Relaxed structures: amorphous Hf85Ba15 oxide

A learned potential made each cell by melting and quenching, and DFT then relaxed it at 0 K.

A cell of the glass, with its volume free (Ba5Hf30O65), relaxed in r2SCAN+rVV10:
100
Lattice="11.2279 0 0 0 11.2279 0 0 0 11.2279" pbc="T T T"
O 8.184 10.294 0.05
O 5.509 0.01 0.159
O 2.129 1.483 0.375
Ba 7.031 3.225 0.615
Ba 3.051 8.072 0.662
O 5.993 8.266 0.724
Hf 0.451 2.724 0.808
Ba 9.726 8.416 0.854
O 0.809 10.286 0.921
O 9.608 2.742 1.141
Hf 3.72 0.55 1.327
Hf 6.594 10.134 1.343
O 4.653 2.203 1.473
O 5.113 5.474 1.673
O 8.401 6.33 1.849
O 7.427 0.603 2.244
O 1.586 3.575 2.214
Hf 6.51 7.013 2.194
O 0.135 1.46 2.439
Hf 9.236 1.348 2.539
O 4.802 10.359 2.551
O 10.79 7.373 2.783
O 7.462 8.892 2.832
O 9.8 10.622 2.853
Hf 0.763 10.766 2.913
O 2.264 6.398 2.955
O 2.211 9.159 2.961
O 2.562 0.683 3.093
O 6.921 3.497 3.222
O 4.71 7.513 3.222
Hf 3.957 5.525 3.306
Hf 9.334 6.321 3.725
Hf 1.792 2.473 3.853
Ba 5.571 1.445 3.973
O 3.595 3.597 3.971
Hf 1.1 7.663 4.032
O 7.223 6.287 4.079
Hf 3.953 9.237 4.084
Hf 8.501 9.861 4.292
O 8.95 1.692 4.452
O 0.19 9.545 4.496
O 9.218 4.493 4.703
Hf 7.172 4.421 4.844
O 0.432 0.933 4.857
O 8.943 7.964 4.884
O 0.563 3.645 5.079
O 6.943 10.757 5.11
O 5.109 5.428 5.15
O 11.104 6.441 5.154
O 4.168 10.792 5.399
O 2.574 8.177 5.468
O 5.273 8.573 5.483
Hf 10.201 2.582 5.639
O 2.841 2.164 5.871
O 2.615 5.326 5.942
O 6.002 3.187 6.079
Hf 3.94 3.88 6.064
Hf 11.153 10.613 6.206
O 9.169 10.076 6.31
Hf 5.745 6.956 6.444
Hf 0.782 5.295 6.466
O 7.533 5.936 6.748
Hf 5.917 10.147 6.717
Hf 3.153 0.497 6.92
Hf 8.997 7.962 6.934
O 1.754 10.325 6.916
O 11.062 8.601 7.038
O 8.858 3.267 7.14
O 7.036 8.435 7.13
O 10.641 1.236 7.171
O 5.186 0.874 7.412
Hf 2.728 8.339 7.516
O 4.284 7.077 7.724
O 0.229 3.92 7.853
O 4.141 9.81 7.908
O 4.261 3.683 8.034
O 9.906 6.342 8.01
Hf 5.964 2.705 8.146
O 1.323 6.549 8.134
Hf 8.453 4.873 8.192
O 6.606 10.488 8.746
Hf 10.177 2.312 8.821
O 2.815 0.749 8.918
O 9.045 8.651 8.91
Hf 11.157 8.4 9.002
O 6.865 4.226 9.148
O 8.501 1.363 9.204
O 1.833 9.016 9.312
Hf 8.503 10.572 9.414
Hf 0.159 5.333 9.501
O 10.774 10.362 9.529
Hf 4.75 11.21 9.525
O 9.677 4.186 9.716
O 5.309 1.923 9.823
O 0.102 1.605 10.23
Hf 1.387 11.117 10.325
O 11.185 7.035 10.504
Ba 3.63 3.676 10.805
O 1.136 4.259 10.789
O 3.299 10.46 10.937

A cell of the glass, with its volume free (Ba5Hf30O65), relaxed in r2SCAN+rVV10:
100
Lattice="11.0915 0 0 0 11.0915 0 0 0 11.0915" pbc="T T T"
O 5.392 9.029 0.028
Hf 4.771 2.732 0.152
Hf 3.518 8.313 0.153
O 0.294 3.608 0.362
O 8.344 2.772 0.485
Hf 10.884 7.879 0.501
O 1.744 7.253 0.707
Hf 6.436 10.555 0.764
O 2.724 9.687 1.172
O 0.961 1.103 1.312
O 5.562 4.134 1.293
O 8.838 5.131 1.461
O 4.268 6.964 1.618
O 10.364 9.467 1.665
Hf 2.915 0.408 1.838
Hf 9.946 0.354 1.787
O 3.719 2.303 1.901
O 2.061 5.079 1.853
O 7.869 10.884 2.146
O 5.018 11.007 2.122
Hf 7.978 3.498 2.493
O 7.228 7.033 2.454
O 10.744 7.074 2.539
O 6.491 2.152 2.695
Hf 2.592 6.785 2.858
O 9.489 1.99 3.018
Ba 0.529 3.624 3.062
Hf 4.807 3.28 3.262
Hf 8.966 6.463 3.29
Hf 5.644 6.453 3.484
O 1.874 8.599 3.578
Hf 10.991 8.953 3.631
O 10.937 10.969 3.6
O 6.518 4.514 3.717
Hf 6.294 0.437 3.768
O 2.797 0.1 3.855
O 9.13 4.479 3.883
O 4.038 5.156 3.882
O 4.113 7.662 4.028
O 8.988 8.529 4.04
O 2.784 3.061 4.237
O 1.634 5.995 4.598
O 4.935 1.734 4.693
O 5.46 9.963 4.699
Hf 3.583 9.432 4.819
Hf 10.043 1.131 4.93
O 7.846 0.942 4.972
O 6.46 6.823 5.264
O 9.501 6.483 5.369
Hf 2.864 1.422 5.476
Hf 2.837 4.605 5.523
O 0.049 8.373 5.62
O 0.789 1.572 5.786
O 9.706 10.546 5.988
Hf 9.09 8.494 6.072
O 0.929 4.251 6.208
Hf 0.285 6.261 6.188
Ba 7.839 4.537 6.298
O 9.449 2.297 6.542
O 3.177 10.802 6.454
O 4.101 8.388 6.575
Hf 6.117 7.958 6.845
Hf 8.036 0.442 6.942
O 3.208 2.89 6.934
O 7.289 9.632 6.858
O 3.753 5.438 7.13
O 7.957 7.104 7.399
O 1.461 7.145 7.516
Hf 0.031 2.942 7.666
O 10.248 5.317 7.672
Ba 0.976 10.016 7.688
Hf 3.36 7.291 8.14
O 9.855 8.6 8.063
O 6.964 1.48 8.218
O 9.325 0.267 8.452
O 5.423 7.264 8.537
Hf 3.373 4.083 8.632
O 0.923 1.413 8.729
Hf 9.356 6.689 8.839
Ba 4.672 11.054 8.763
O 1.311 3.94 9.009
O 9.62 2.898 9.231
O 3.107 8.885 9.337
O 5.059 3.43 9.364
O 8.231 5.288 9.645
Hf 9.463 9.805 9.74
O 3.166 5.975 9.767
Hf 8.165 1.477 9.902
O 7.582 10.456 10.159
O 0.241 9.27 10.273
O 10.832 6.029 10.469
Hf 1.412 2.041 10.559
O 9.024 7.933 10.567
O 2.89 3.54 10.737
O 3.204 1.033 10.774
Hf 9.529 4.252 10.807
O 9.756 0.493 10.914
O 6.147 1.245 10.897
Hf 1.645 5.227 11.009
Ba 6.389 6.383 11.014

A cell of the glass, with its volume free (Ba6Hf30O66), relaxed in r2SCAN+rVV10:
102
Lattice="11.2972 0 0 0 11.2972 0 0 0 11.2972" pbc="T T T"
O 9.378 3.736 0.014
Hf 6.34 8.012 0.002
Hf 7.609 4.539 0.148
Hf 4.28 4.749 0.161
O 2.217 7.263 0.274
O 3.708 1.203 0.432
O 4.5 8.718 0.406
Hf 3.471 10.47 0.519
O 5.901 3.554 0.667
O 10.415 9.936 0.742
O 10.498 7.25 0.816
Ba 0.565 4.87 1.099
Hf 0.816 8.575 1.111
O 5.195 6.332 1.319
Hf 5.662 1.563 1.357
O 3.101 4.255 1.616
Hf 9.305 0.225 1.703
O 5.18 10.89 1.83
O 7.563 1.203 1.924
O 7.139 8.052 1.96
O 2.516 9.417 1.986
O 7.667 5.02 2.092
Hf 3.598 7.546 2.067
Hf 9.397 8.231 2.242
O 1.925 6.923 2.795
O 8.494 10.031 2.781
O 10.526 1.166 2.889
O 11.143 8.773 2.929
Hf 6.395 9.835 3.024
O 4.927 2.328 3.072
Hf 6.783 6.375 3.137
Hf 3.089 3.194 3.321
O 1.102 3.756 3.369
O 4.608 8.793 3.41
O 8.853 7.011 3.705
O 2.269 1.463 3.972
O 4.841 6.291 4.043
Hf 0.292 2.156 4.331
Ba 7.873 2.393 4.34
Ba 1.542 10.123 4.264
O 6.454 11.073 4.538
O 6.772 8.372 4.779
O 10.096 3.315 4.868
O 3.514 4.117 5.022
O 7.149 5.474 4.963
Ba 1.325 5.974 5.168
Hf 4.645 8.006 5.333
Ba 4.421 1.032 5.592
O 0.1 0.509 5.728
Hf 5.263 4.853 5.658
Hf 8.569 6.842 5.794
O 2.726 8.267 5.785
O 6.018 3.022 5.924
O 8.593 0.144 6.147
Hf 7.236 10.012 6.137
O 0.986 3.033 6.316
O 10.185 5.835 6.343
O 0.159 9.079 6.326
O 8.861 8.818 6.454
O 5.126 9.656 6.474
O 5.22 6.665 6.73
O 2.535 11.003 6.848
O 8.367 3.452 6.935
Hf 10.29 3.775 6.85
Hf 10.151 10.505 6.977
Hf 1.164 1.261 7.37
Hf 1.761 9.203 7.482
O 7.785 6.519 7.606
O 5.017 4.43 7.715
O 2.309 5.76 7.803
O 10.527 1.805 7.853
Hf 6.759 2.938 7.935
O 5.44 1.364 8.049
O 6.9 10.383 8.174
O 2.727 2.125 8.382
O 3.43 8.351 8.444
O 0.583 10.768 8.354
Hf 3.103 4.109 8.529
Hf 5.006 9.586 8.479
Hf 6.117 6.12 8.6
O 10.512 4.282 8.851
O 0.898 8.008 9.017
O 9.518 10.349 8.989
O 8.099 1.859 9.084
Ba 9.845 6.852 9.196
O 6.041 8.104 9.247
O 6.949 4.378 9.399
Hf 2.491 6.901 9.541
Hf 4.313 1.394 9.691
Hf 9.95 2.539 9.732
O 3.925 10.68 9.765
Hf 7.745 11.24 9.82
O 4.501 6.161 9.938
O 4.364 3.365 9.971
O 0.329 1.535 10.285
O 2.338 4.873 10.27
Hf 11.105 10.929 10.279
O 6.109 0.955 10.661
O 7.508 6.444 10.739
O 9.336 0.72 11.011
O 7.353 9.709 11.114
O 1.517 10.107 11.09

A cell of the glass, with its volume free (Ba5Hf30O65), relaxed in r2SCAN+rVV10:
100
Lattice="11.0762 0 0 0 11.0762 0 0 0 11.0762" pbc="T T T"
Hf 7.03 7.964 0.079
O 0.279 9.598 0.339
Hf 7.484 1.471 0.603
O 5.326 4.339 0.56
O 9.55 1.599 0.694
O 3.059 8.065 0.653
O 2.724 4.021 0.847
Hf 3.881 5.885 0.831
Hf 3.766 2.328 0.852
O 11.059 4.259 1.09
O 7.459 6.152 1.105
Hf 0.968 7.883 1.069
O 5.664 8.972 1.148
O 5.648 1.798 1.549
Hf 3.446 10.05 1.528
O 2.747 0.839 1.641
O 7.792 3.323 1.704
O 1.904 6.139 1.74
O 8.235 8.508 1.814
Hf 9.748 3.039 2.035
O 7.665 0.078 2.086
Hf 6.008 4.017 2.44
O 10.562 7.15 2.424
Ba 10.287 10.613 2.522
O 4.747 5.688 2.687
O 1.743 9.078 2.709
Hf 6.67 9.57 2.773
Hf 0.419 5.274 2.853
Hf 8.404 6.726 2.876
O 4.764 10.486 2.925
O 9.443 4.863 3.139
O 4.413 3.039 3.182
O 0.585 3.289 3.438
Hf 5.252 1.215 3.717
O 9.401 1.928 3.716
O 6.882 7.785 3.79
O 6.985 5.139 3.891
O 4.003 7.851 4.136
Hf 2.092 8.041 4.361
O 0.88 0.535 4.525
O 1.369 6.101 4.465
O 6.557 10.767 4.537
O 6.825 2.393 4.571
Hf 5.381 6.484 4.556
O 3.867 1.035 5.078
Hf 10.961 2.195 5.054
Ba 2.872 3.735 5.082
Hf 8.456 4.114 5.087
O 9.42 10.538 5.216
O 8.984 6.34 5.256
Hf 7.978 0.819 5.441
O 10.585 4.244 5.569
O 0.3 8.133 5.732
O 2.674 9.259 5.883
Hf 2.211 0.261 6.041
O 4.291 5.543 5.951
O 9.167 2.299 6.212
Hf 11.004 6.09 6.163
O 6.178 7.24 6.272
Ba 5.236 9.543 6.475
O 1.217 2.026 6.655
O 7.563 4.553 6.733
Hf 10.132 9.477 6.746
Hf 7.766 6.539 7.107
O 7.211 0.203 7.196
O 1.663 6.28 7.25
O 8.415 8.573 7.299
O 0.898 10.265 7.314
Hf 1.851 8.277 7.61
O 3.326 0.659 7.679
O 3.318 3.673 7.669
O 9.795 6.049 7.742
Hf 3.907 5.545 8.017
O 3.819 7.73 8.082
Ba 5.656 2.289 8.185
O 9.722 10.697 8.438
O 10.969 8.287 8.46
Hf 2.261 2.145 8.596
O 5.614 4.913 8.774
Hf 7.804 10.03 8.83
Ba 9.679 2.597 8.933
O 0.93 3.674 9.213
O 7.548 6.67 9.204
O 6.089 9.041 9.374
O 2.176 9.165 9.377
Hf 9.666 6.877 9.547
Hf 0.404 10.231 9.506
O 0.883 1.019 9.58
O 3.711 2.182 10.006
O 2.965 5.756 9.969
Hf 4.146 8.601 9.98
O 7.351 0.357 10.082
O 7.26 2.965 10.119
O 9.109 5.02 10.197
O 8.734 8.669 10.186
Hf 7.005 4.921 10.331
Hf 1.267 4.827 10.692
O 0.31 6.677 10.65
O 5.261 6.898 10.758
O 4.012 10.41 10.792

A cell of the glass, with its volume free (Ba5Hf30O65), relaxed in r2SCAN+rVV10:
100
Lattice="10.9763 0 0 0 10.9763 0 0 0 10.9763" pbc="T T T"
O 0.749 4.496 0.029
Hf 0.232 6.524 0.198
O 9.282 5.957 0.344
O 9.013 0.056 0.632
O 4.233 8.303 0.622
O 7.038 8.76 0.657
O 2.546 2.834 0.902
Hf 2.198 9.015 0.911
O 4.913 5.889 1.002
O 0.031 8.408 1.008
Hf 4.454 3.85 1.145
O 1.04 10.779 1.273
O 6.493 0.773 1.409
Hf 8.143 4.729 1.484
O 8.495 2.625 1.551
O 0.177 2.129 1.746
Hf 5.785 7.534 1.833
O 3.552 10.484 1.809
Hf 7.682 10.182 1.926
O 6.229 3.742 2.009
O 1.146 6.284 2.079
Hf 1.099 4.155 2.188
Hf 2.219 1.115 2.272
O 7.234 6.281 2.45
O 3.199 4.745 2.642
O 4.232 2.273 2.675
O 10.01 4.378 2.661
Hf 10.69 8.317 3.038
O 6.233 9.183 3.088
Hf 6.349 2.003 3.158
Hf 9.599 2.334 3.236
O 4.281 7.651 3.31
O 1.756 8.547 3.309
O 8.947 9.349 3.299
O 8.147 0.743 3.453
O 1.734 2.633 3.627
Hf 4.341 9.89 3.626
O 9.802 6.808 3.785
Hf 2.608 6.579 3.852
O 2.39 0.067 4.014
O 7.83 3.24 3.963
O 5.448 0.437 4.175
Hf 3.525 3.48 4.238
O 1.22 5.053 4.224
O 10.631 0.879 4.437
Ba 7.525 7.445 4.829
Hf 10.271 5.216 4.865
O 5.439 3.026 4.971
O 10.323 3.23 4.963
O 10.703 9.244 4.974
Hf 9.162 10.705 5.007
O 3.719 5.282 5.194
Hf 1.662 9.593 5.329
O 3.764 9.638 5.557
O 2.188 7.489 5.668
Hf 0.783 2.058 5.79
O 8.382 5.1 5.815
Hf 7.228 3.521 5.898
O 7.974 1.537 6.039
O 2.64 2.983 6.056
O 5.512 7.897 6.385
O 1.384 0.263 6.562
O 10.891 5.969 6.576
Ba 5.102 0.925 6.661
O 8.952 10.369 6.97
Hf 3.535 4.575 7.112
O 5.717 4.861 7.128
O 10.536 2.161 7.343
Hf 3.84 8.567 7.298
O 1.666 8.851 7.585
Hf 1.241 6.79 7.708
Hf 8.807 1.204 7.925
Hf 6.211 6.764 7.869
O 8.06 7.079 7.898
O 7.383 3.013 7.973
O 3.382 6.546 7.982
O 3.716 10.449 8.086
O 1.722 4.667 8.217
O 4.152 3.048 8.256
Hf 1.643 10.744 8.581
Ba 9.456 4.752 8.681
O 5.06 8.156 8.982
Hf 5.888 3.822 9.163
O 10.916 6.959 9.192
O 7.354 0.543 9.271
O 10.731 10.631 9.335
Ba 8.859 8.852 9.55
O 5.876 5.774 9.582
O 1.504 1.576 9.653
O 9.438 2.089 9.87
Hf 2.086 3.479 9.885
O 2.398 9.87 10.199
O 3.714 4.594 10.269
Hf 4.086 6.732 10.281
Ba 4.988 10.54 10.4
O 5.464 2.488 10.634
O 7.542 3.952 10.55
O 2.155 7.183 10.648
Hf 10.72 0.902 10.949
Hf 7.583 1.871 10.893

A cell of the glass, with its volume free (Ba6Hf30O66), relaxed in r2SCAN+rVV10:
102
Lattice="11.0868 0 0 0 11.0868 0 0 0 11.0868" pbc="T T T"
O 2.779 2.105 0.252
O 3.675 10.242 0.319
Hf 10.218 10.021 0.475
O 8.191 10.578 0.531
O 6.002 4.531 0.795
O 3.505 7.619 0.958
O 1.057 4.548 1.076
O 0.775 8.929 1.132
Hf 4.319 1.029 1.196
O 7.813 2.302 1.227
Hf 2.949 3.813 1.308
Hf 8.024 4.399 1.326
O 6.004 8.455 1.319
O 10.821 0.525 1.632
O 7.588 6.356 1.648
Hf 5.261 6.478 1.562
Hf 2.645 9.279 1.885
O 9.298 8.673 1.989
Hf 7.177 9.868 2.152
O 5.682 0.034 2.315
O 4.374 2.742 2.365
O 2.798 0.189 2.497
O 9.723 3.569 2.515
O 1.162 6.689 2.514
O 3.839 5.302 2.655
O 1.395 2.696 2.908
Hf 0.29 4.748 2.875
Hf 10.934 8.061 3.134
Hf 0.903 0.626 3.19
Hf 8.039 2.093 3.296
O 8.293 0.135 3.364
O 9.845 6.106 3.485
O 5.922 6.257 3.545
O 3.573 8.47 3.453
O 1.121 9.683 3.533
O 7.608 4.344 3.572
Hf 7.804 6.992 3.564
Hf 5.444 4.126 3.903
O 7.268 8.876 3.927
Hf 2.712 6.744 4.046
O 6.289 2.279 4.164
O 1.745 4.922 4.309
O 10.612 0.102 4.75
Hf 2.089 2.974 4.835
O 9.742 8.56 4.789
Ba 4.553 10.791 4.772
O 1.127 7.7 4.953
O 1.815 0.99 5.131
O 8.944 2.409 5.075
O 3.992 3.357 5.131
Hf 9.158 4.465 5.127
Hf 8.62 10.292 5.163
O 0.056 3.427 5.279
O 8.055 6.427 5.502
O 3.767 6.328 5.662
Hf 1.071 9.664 5.782
O 6.834 10.783 5.839
O 5.837 4.661 5.967
O 10.529 5.705 6.161
Hf 10.689 1.6 6.304
O 2.891 9.262 6.386
Hf 9.672 7.488 6.611
O 9.161 0.478 6.801
O 2.174 3.254 6.928
O 8.268 4.282 6.879
Hf 3.899 4.511 6.93
Ba 6.802 2.098 6.979
O 5.758 7.994 7.02
O 8.473 9.115 7.081
Hf 6.79 5.998 7.186
Hf 0.698 4.658 7.295
Hf 3.732 7.613 7.293
O 11.078 8.769 7.268
O 0.572 0.13 7.387
O 5.008 0.017 7.635
O 2.329 5.832 7.663
Hf 6.524 9.85 7.729
O 10.519 3.005 7.831
O 4.862 5.932 8.121
O 8.63 6.582 8.08
O 4.588 3.372 8.445
Hf 9.93 10.337 8.382
Ba 3.103 1.05 8.768
Hf 9.044 4.366 8.833
O 7.863 11.014 8.873
O 7.024 4.936 8.982
O 10.958 5.2 8.991
O 3.291 8.236 9.138
O 8.324 2.603 9.522
O 6.221 9.128 9.582
Hf 5.215 4.772 9.882
O 10.078 8.886 9.878
O 10.408 0.309 10.029
Hf 7.502 1.095 10.517
Ba 1.375 6.738 10.458
Ba 8.044 7.481 10.473
O 5.458 6.695 10.581
Hf 4.627 8.618 10.559
O 5.557 1.287 10.671
O 3.436 4.877 10.83
O 9.122 4.85 10.881
Ba 10.913 2.545 11.055
